Relaxed structures from a DFT study of the aqueous cleavage of the Si-Si bond of Si(SiH3)F2-SiH3 (a cluster model of silicon) by HF with acetic acid; 3 further explicit waters, its parts already together

They can include metastable forms and fragments. Learned potentials proposed many of the starting structures.

The reactants' complex (2 C, 3 F, 17 H, 5 O and 3 Si atoms, singlet), relaxed in B3LYP-D4 in a continuum of water:
30
pbc="F F F"
F 2.961 0.233 -2.454
Si 1.48 0.152 -1.754
F 0.553 0.713 -2.986
Si 1.418 1.799 -0.074
Si 0.955 -2.121 -1.491
F 3.202 -0.791 0.291
C -2.6 0.576 -2.166
C -2.071 0.598 -0.765
O -2.742 1.378 0.055
O -1.076 -0.042 -0.41
O 2.126 -1.342 2.391
O -0.514 -0.841 2.153
O -1.829 1.558 2.498
H 0.337 2.772 -0.38
H 2.715 2.528 -0.076
H 1.192 1.232 1.272
H 2.109 -2.945 -1.94
H 0.644 -2.464 -0.086
H -0.213 -2.457 -2.348
H 2.755 -1.037 1.169
H -3.698 0.551 -2.161
H -2.289 1.508 -2.665
H -2.191 -0.278 -2.717
H -2.336 1.426 0.987
H 2.228 -2.285 2.595
H 1.144 -1.187 2.314
H -0.713 -0.622 1.21
H -1.059 -1.615 2.361
H -1.183 2.276 2.582
H -1.306 0.728 2.595

The products' complex (2 C, 3 F, 17 H, 5 O and 3 Si atoms, singlet), relaxed in B3LYP-D4 in a continuum of water:
30
pbc="F F F"
F 2.913 0.328 2.232
Si 1.564 -0.266 1.524
F 0.703 -0.091 2.999
Si 1.051 -2.551 1.482
Si -1.761 -1.199 -1.254
F 2.402 -0.31 0.007
C 0.612 1.612 -4.01
C 0.955 1.212 -2.611
O 0.37 1.653 -1.618
O 1.922 0.32 -2.522
O -2.028 -0.179 3.479
O -1.495 1.908 1.873
O 0.546 0.953 0.852
H -0.428 -2.708 1.482
H 1.601 -3.267 0.304
H 1.571 -3.2 2.717
H -2.107 -0.461 -2.494
H -0.305 -1.469 -1.235
H -2.135 -0.389 -0.071
H 2.096 0.07 -1.577
H -0.016 2.51 -4.009
H 1.528 1.772 -4.597
H 0.058 0.78 -4.476
H -0.334 1.36 1.319
H -1.064 -0.342 3.498
H -2.271 0.011 4.399
H -2.162 2.017 1.176
H -1.851 1.208 2.485
H 0.562 1.203 -0.134
H -2.498 -2.486 -1.224

An intermediate (2 C, 3 F, 17 H, 5 O and 3 Si atoms, singlet), relaxed in B3LYP-D4 in a continuum of water:
30
pbc="F F F"
F -0.213 2.26 -2.076
Si -0.473 0.504 -2.374
F -0.58 0.802 -4
Si 1.737 0.122 -1.67
Si -2.542 0.677 -1.273
F -0.731 -1.247 -2.695
C -0.446 -2.905 1.737
C -0.527 -2.13 0.461
O -0.712 -2.862 -0.62
O -0.437 -0.903 0.385
O 0.061 3.097 0.484
O 2.663 0.746 2.561
O 0.167 1.028 1.975
H 2.07 -1.312 -1.454
H 2.674 0.63 -2.717
H 2.07 0.859 -0.422
H -2.433 1.39 0.027
H -3.477 1.484 -2.115
H -3.208 -0.63 -1.023
H -0.044 2.84 -0.461
H -1.394 -3.443 1.892
H -0.252 -2.234 2.581
H 0.352 -3.659 1.656
H -0.742 -2.28 -1.432
H -0.717 3.639 0.69
H 2.836 -0.021 3.133
H 1.151 0.906 2.225
H 0.101 1.862 1.366
H 3.143 0.558 1.738
H -0.098 0.22 1.42

An intermediate (2 C, 3 F, 17 H, 5 O and 3 Si atoms, singlet), relaxed in B3LYP-D4 in a continuum of water:
30
pbc="F F F"
F -1.398 -2.241 -1.754
Si -1.173 -0.649 -1.842
F -1.085 -0.365 -3.419
Si -2.903 0.496 -0.769
Si 0.295 2.861 -1.221
F 0.319 -0.458 -1.297
C -1.042 -3.274 1.428
C -0.193 -2.041 1.444
O -0.881 -0.917 1.459
O 1.039 -2.084 1.459
O 3.236 0.611 -1.012
O 0.406 1.419 1.678
O 2.524 0.032 1.383
H -3.614 1.274 -1.81
H -2.369 1.376 0.286
H -3.805 -0.535 -0.201
H 1.482 2.43 -2.094
H 0.162 4.265 -1.797
H -0.779 2.2 -2.09
H 2.005 -0.844 1.378
H -0.503 -4.099 0.945
H -2.003 -3.087 0.933
H -1.244 -3.554 2.476
H -0.328 -0.081 1.552
H 4.102 1.05 -1.047
H 2.599 1.273 -1.352
H 0.326 2.002 0.835
H 0.201 1.989 2.438
H 2.838 0.237 0.425
H 1.788 0.713 1.586
